Relaxed crystal structures

Ag2CuP4O12 (C2/c), relaxed in r2SCAN+U:
{"group": "C2/c", "cell": {"a": 9.57, "b": 13.157, "c": 7.773, "beta": 95.61}, "sites": [["Ag", "8f", 0.1656, 0.1557, 0.1788], ["Cu", "4e", 0, 0.6387, 0.25], ["P", "8f", 0.1061, 0.1484, 0.6264], ["P", "8f", 0.1324, 0.4251, 0.1692], ["O", "4e", 0, 0.3762, 0.25], ["O", "4e", 0, 0.9017, 0.25], ["O", "8f", 0.0586, 0.1237, 0.4437], ["O", "8f", 0.1118, 0.4629, 0.6442], ["O", "8f", 0.1299, 0.2579, 0.6772], ["O", "8f", 0.1624, 0.3604, 0.0208], ["O", "8f", 0.2463, 0.0861, 0.6743]]}

Sr2Pb2CuFeO6 (Pnc2), relaxed in r2SCAN+U:
{"group": "Pnc2", "cell": {"a": 12.25, "b": 5.565, "c": 5.48}, "sites": [["Sr", "4c", 0.358, -0.0006, 0], ["Pb", "4c", 0.1471, 0.0121, 0.4869], ["Cu", "2a", 0, 0, 0.0278], ["Fe", "2b", 0.5, 0, 0.4992], ["O", "4c", 0.1475, 0.0805, 0.0501], ["O", "4c", 0.323, -0.0088, 0.4994], ["O", "4c", 0.498, 0.2499, 0.2489]]}

Cu(IO3)2 (P21), relaxed in r2SCAN+U:
{"group": "P2_1", "cell": {"a": 5.586, "b": 5.13, "c": 9.284, "beta": 96.34}, "sites": [["Cu", "2a", 0.2191, 0, 0.246], ["I", "2a", 0.2584, 0.0834, 0.9018], ["I", "2a", 0.2661, 0.5923, 0.5679], ["O", "2a", 0.0182, 0.7833, 0.6208], ["O", "2a", 0.0911, 0.3142, 0.7758], ["O", "2a", 0.1411, 0.1988, 0.0666], ["O", "2a", 0.3472, 0.8002, 0.4196], ["O", "2a", 0.4559, 0.7511, 0.0871], ["O", "2a", 0.4968, 0.7242, 0.7048]]}

Ba2ZnGe2O7 (P-421m), relaxed in r2SCAN+U:
{"group": "P-42_1m", "cell": {"a": 8.363, "c": 5.575}, "sites": [["Ba", "4e", 0.1652, 0.6652, 0.4924], ["Zn", "2a", 0, 0, 0], ["Ge", "4e", 0.3586, 0.8586, 0.0387], ["O", "2c", 0, 0.5, 0.8422], ["O", "4e", 0.3614, 0.8614, 0.7295], ["O", "8f", 0.0798, 0.183, 0.8134]]}

CuCd2(PO4)2 (P-1), relaxed in r2SCAN+U:
{"group": "P-1", "cell": {"a": 4.787, "b": 5.613, "c": 6.75, "alpha": 74.46, "beta": 86.45, "gamma": 70.13}, "sites": [["Cu", "1a", 0, 0, 0], ["Cd", "2i", 0.2958, 0.2812, 0.3103], ["P", "2i", 0.3726, 0.3175, 0.7873], ["O", "2i", 0.2043, 0.6033, 0.6769], ["O", "2i", 0.2304, 0.2242, 0.9934], ["O", "2i", 0.309, 0.694, 0.1632], ["O", "2i", 0.3788, 0.1332, 0.6526]]}

NaCu(SO4)F (C2/c), relaxed in r2SCAN+U:
{"group": "C2/c", "cell": {"a": 6.757, "b": 8.529, "c": 6.852, "beta": 110.08}, "sites": [["Na", "4e", 0, 0.3495, 0.25], ["Cu", "4a", 0, 0, 0], ["S", "4e", 0, 0.6963, 0.25], ["O", "8f", 0.1139, 0.2009, 0.6452], ["O", "8f", 0.1511, 0.4031, 0.9063], ["F", "4e", 0, 0.0929, 0.25]]}
